Relaxed surfaces of GeCu3S4 (P-43m)

Miller indices refer to the conventional cell with roughly a = 5.3 Å. A slab's termination, or an adsorbate's site, needn't be the most stable one. Unless it was free, the lattice is the bulk crystal's, which may come from another functional.

A (111) slab (12 Cu, 4 Ge and 16 S atoms), relaxed in r2SCAN+rVV10 with the first 16 atoms held:
32
Lattice="7.6863 0 0 3.8431 6.6565 0 0 0 25.1227" pbc="T T F"
Cu 3.843 0 10.208
Cu 1.922 3.328 10.208
Cu 5.765 3.328 10.208
S 7.686 4.438 10.9
S 1.997 1.153 11.023
S 5.689 1.153 11.023
S 3.843 4.35 11.023
Ge 3.843 2.219 11.777
Cu 1.922 1.109 13.346
Cu 5.765 1.109 13.346
Cu 3.843 4.438 13.346
S 3.843 2.219 14.038
S 7.686 2.132 14.161
S 5.689 5.591 14.161
S 9.683 5.591 14.161
Ge 0 0 14.915
S 0 0 6.89
Cu 7.686 2.067 7.456
Cu 5.633 5.623 7.456
Cu 9.74 5.623 7.456
S 5.837 3.37 7.864
S 9.536 3.37 7.864
S 7.686 6.573 7.864
Ge 7.686 4.438 8.652
Cu 7.686 2.369 16.454
Cu 5.895 5.472 16.454
Cu 9.478 5.472 16.454
S 0 0 17.098
S 5.891 3.401 17.483
S 9.481 3.401 17.483
S 7.686 6.51 17.483
Ge 7.686 4.438 18.226

A (111) slab (24 Cu, 8 Ge and 32 S atoms), relaxed in r2SCAN+rVV10 with the first 16 atoms held:
64
Lattice="7.6863 0 0 0 13.3131 0 0 0 26.6917" pbc="T T F"
Cu 1.922 1.109 12.531
Cu 5.765 1.109 12.531
Cu 3.843 4.438 12.531
Cu 1.922 7.766 12.531
Cu 5.765 7.766 12.531
Cu 0 11.094 12.531
S 0 0 13.223
S 3.843 6.657 13.223
S 3.843 0.087 13.346
S 1.997 3.285 13.346
S 5.689 3.285 13.346
S 0 6.744 13.346
S 1.846 9.941 13.346
S 5.84 9.941 13.346
Ge 3.843 2.219 14.099
Ge 0 8.875 14.099
Ge 0 4.412 6.825
S 0 2.257 6.909
S 1.873 11.945 6.879
S 5.814 11.945 6.879
Ge 3.843 11.573 7.48
Cu 0 2.206 9.136
S 0 4.494 9.244
Cu 1.799 12.25 9.155
Cu 5.887 12.25 9.155
Cu 1.865 5.447 9.74
Cu 5.821 5.447 9.74
S 3.843 11.184 9.711
Cu 3.843 9.034 9.828
S 1.794 1.064 10.173
S 5.892 1.064 10.173
S 3.843 4.43 10.173
S 2.013 7.692 10.172
S 5.674 7.692 10.172
S 0 11.205 10.208
Ge 0 0.001 10.969
Ge 3.843 6.595 10.975
Cu 3.843 0.028 15.659
Cu 1.995 3.425 15.662
Cu 5.691 3.425 15.662
Cu 0 6.645 15.656
Cu 1.948 9.925 15.665
Cu 5.739 9.925 15.665
S 3.843 2.233 16.365
S 0 8.88 16.355
S 0 2.477 16.506
S 1.896 5.576 16.498
S 5.79 5.576 16.498
S 2.059 12.127 16.523
S 5.627 12.127 16.523
S 3.843 9.019 16.572
Ge 0 4.597 17.246
Ge 3.843 11.091 17.498
Cu 1.396 12.932 18.392
Cu 6.29 12.932 18.392
Cu 0 1.763 18.537
Cu 2.006 5.837 18.796
Cu 5.68 5.837 18.796
Cu 3.843 8.621 18.881
S 0 4.917 19.417
S 3.843 6.61 19.501
S 3.843 10.732 19.605
S 1.078 0.69 20.205
S 6.609 0.69 20.205

A (210) slab (30 Cu, 10 Ge and 40 S atoms), relaxed in r2SCAN+rVV10 with the first 28 atoms held:
80
Lattice="10.8701 0 0 0 12.1531 0 0 0 26.2931" pbc="T T F"
Cu 0 3.646 11.347
Cu 5.435 3.646 11.347
Ge 0 9.722 11.347
Cu 2.718 9.722 11.347
Ge 5.435 9.722 11.347
Cu 8.153 9.722 11.347
S 4.13 11.474 11.931
S 9.565 11.474 11.931
S 1.305 5.445 12.027
S 6.74 5.445 12.027
Cu 0 7.292 12.563
Cu 5.435 7.292 12.563
S 1.305 9.139 13.099
S 6.74 9.139 13.099
S 4.13 3.11 13.194
S 9.565 3.11 13.194
Ge 0 4.861 13.778
Cu 2.718 4.861 13.778
Ge 5.435 4.861 13.778
Cu 8.153 4.861 13.778
Cu 0 10.938 13.778
Cu 5.435 10.938 13.778
S 4.13 6.613 14.362
S 9.565 6.613 14.362
S 1.305 0.584 14.457
S 6.74 0.584 14.457
Cu 0 2.431 14.993
Cu 5.435 2.431 14.993
S 6.387 7.281 7.072
S 1.183 3.757 7.165
S 6.676 3.752 7.244
S 4.247 7.264 7.225
S 1.628 7.108 7.673
Cu 5.399 5.478 7.933
S 4.033 0.994 8.078
S 9.429 1.018 8.112
Cu 0.411 5.539 8.359
Ge 5.409 2.594 8.645
Ge 10.786 2.665 8.604
Cu 2.623 2.758 8.635
Cu 8.093 2.793 8.741
Cu 5.429 8.21 8.874
Cu 0.416 7.894 9.194
S 4.18 4.33 9.452
S 9.675 4.444 9.507
S 1.213 10.026 9.545
S 6.652 10.008 9.54
Cu 4.694 0.419 10.148
Cu 10.155 0.423 10.154
S 1.107 1.889 10.36
S 6.57 1.862 10.427
S 9.628 7.925 10.729
S 4.147 7.964 10.751
S 1.324 4.248 15.515
S 6.678 4.362 15.552
S 9.425 10.409 15.581
S 4.104 10.221 15.662
Ge 5.223 12.134 15.959
Ge 10.756 12.118 16.113
Cu 2.707 12.087 16.227
Cu 5.243 6.105 16.385
Cu 10.198 6.529 16.45
Cu 7.716 12.006 16.431
S 9.378 1.743 16.71
Cu 2.32 5.893 16.761
S 4.175 1.707 16.978
S 1.133 7.764 17.097
Cu 5.867 10.111 17.177
S 6.239 7.886 17.413
Cu 10.416 9.488 17.385
S 1.161 11.439 17.904
S 3.986 5.126 18.025
Cu 5.702 0.612 18.162
Cu 10.666 0.95 18.28
S 9.387 5.503 18.255
Cu 8.153 7.37 18.27
Ge 4.082 7.344 18.437
S 7.206 11.297 18.52
Ge 10.782 7.15 18.984
S 9.423 8.921 19.308

A (211) slab (15 Cu, 5 Ge and 20 S atoms), relaxed in r2SCAN+rVV10 with the first 16 atoms held:
40
Lattice="7.6863 0 0 0 9.4138 0 0 0 24.1248" pbc="T T F"
S 3.843 5.522 10.311
Ge 0 3.138 10.398
S 0 5.399 10.398
Cu 3.843 7.845 10.398
Cu 1.922 1.569 11.508
Cu 5.765 1.569 11.508
S 1.997 8.66 11.551
S 5.689 8.66 11.551
S 0 2.384 12.53
Ge 3.843 0 12.617
S 3.843 2.261 12.617
Cu 0 4.707 12.617
Cu 1.922 7.845 13.727
Cu 5.765 7.845 13.727
S 1.846 5.522 13.77
S 5.84 5.522 13.77
S 0 9.136 6.683
S 1.911 5.957 7.242
S 5.776 5.957 7.242
Cu 1.754 8.25 7.481
Cu 5.932 8.25 7.481
Ge 3.843 6.395 8.166
Cu 0 1.149 8.289
S 3.843 8.702 8.257
Cu 1.907 4.762 9.241
Cu 5.78 4.762 9.241
S 1.767 2.379 9.269
S 5.919 2.379 9.269
S 3.843 8.713 14.73
Ge 0 6.281 14.798
S 0 8.673 14.794
Cu 3.843 1.776 14.851
Cu 2.146 4.6 15.821
Cu 5.541 4.6 15.821
S 2.044 2.334 16.169
S 5.643 2.334 16.169
Cu 0 7.669 16.725
S 0 5.491 16.916
S 3.843 5.26 17.207
Ge 3.843 3.042 17.257

A (221) slab (18 Cu, 6 Ge and 24 S atoms), relaxed in r2SCAN+rVV10 with the first 18 atoms held:
48
Lattice="7.6863 0 0 3.8431 11.5294 0 0 0 24.6105" pbc="T T F"
S 3.843 5.689 10.294
Cu 3.843 1.281 10.693
S 1.997 2.612 11.164
S 5.689 2.612 11.164
Ge 3.843 3.843 11.599
Cu 5.765 9.608 11.599
Cu 9.608 9.608 11.599
S 7.686 10.864 11.963
S 3.843 10.813 12.106
Cu 3.843 6.405 12.505
S 5.689 7.737 12.976
S 9.683 7.737 12.976
Cu 1.922 3.203 13.411
Cu 5.765 3.203 13.411
Ge 3.843 8.967 13.411
S 3.843 4.459 13.775
S 7.686 4.408 13.917
Cu 0 0 14.317
S 7.686 0.798 7.419
S 1.75 4.315 7.531
S 5.936 4.315 7.531
Cu 7.686 2.915 7.604
Ge 7.686 5.609 8.001
S 3.843 0.486 8.435
Cu 5.287 11.094 8.383
Cu 10.086 11.094 8.383
Cu 7.686 7.69 9.228
S 5.815 9.096 9.308
S 9.558 9.096 9.308
Cu 1.805 4.474 9.806
Cu 5.882 4.474 9.806
Ge 7.686 10.286 9.78
S 7.686 5.79 10.374
S 1.834 1.345 14.807
S 5.852 1.345 14.807
Cu 5.941 8.257 15.194
Cu 9.432 8.257 15.194
Ge 7.686 2.584 15.253
S 3.843 9.533 15.534
Cu 7.686 5.733 15.654
S 7.686 9.561 15.911
S 5.9 6.563 16.744
S 9.472 6.563 16.744
Cu 2.035 1.681 17.074
Cu 5.652 1.681 17.074
Ge 7.686 7.794 17.275
S 7.686 2.726 17.438
S 3.843 1.051 17.892

A (311) slab (21 Cu, 7 Ge and 28 S atoms), relaxed in r2SCAN+rVV10 with the first 21 atoms held:
56
Lattice="7.6863 0 0 3.8431 12.7463 0 0 0 25.5467" pbc="T T F"
Cu 3.843 0 10.709
Cu 1.922 6.373 10.709
Cu 5.765 6.373 10.709
Ge 7.686 4.635 11.528
S 7.686 6.861 11.922
S 3.843 6.998 11.857
S 1.997 0.602 11.986
S 5.689 0.602 11.986
Cu 1.922 2.897 12.348
Cu 5.765 2.897 12.348
Cu 3.843 9.27 12.348
Ge 3.843 1.159 13.167
S 7.686 3.522 13.496
S 3.843 3.385 13.56
S 5.689 9.872 13.625
S 9.683 9.872 13.625
Cu 7.686 5.794 13.986
Cu 5.765 12.167 13.986
Cu 9.608 12.167 13.986
Ge 3.843 10.429 14.806
S 3.843 0.046 15.135
S 7.686 2.002 7.203
S 5.724 11.506 7.168
S 9.648 11.506 7.168
Cu 3.843 7.29 7.75
Cu 1.736 0.967 7.86
Cu 5.951 0.967 7.86
Ge 7.686 11.772 8.106
S 3.843 1.232 8.713
S 5.755 7.696 8.704
S 9.618 7.696 8.704
Cu 5.686 10.057 8.98
Cu 9.687 10.057 8.98
Cu 7.686 3.039 9.083
Ge 3.843 8.192 9.958
S 7.686 10.575 10.054
S 1.762 4.035 10.283
S 5.925 4.035 10.283
S 3.843 10.396 10.336
S 7.686 0.025 15.199
S 5.895 6.396 15.338
S 9.478 6.396 15.338
Cu 3.843 2.399 15.639
Cu 5.811 8.725 15.638
Cu 9.562 8.725 15.638
Ge 7.686 6.986 16.635
S 3.843 9.273 16.838
S 7.686 9.167 16.911
Cu 3.843 11.455 16.932
S 2.03 2.646 17.049
S 5.657 2.646 17.049
Cu 1.969 4.958 17.14
Cu 5.718 4.958 17.14
Ge 3.843 3.198 18.169
S 7.686 5.55 18.276
S 3.843 5.369 18.453
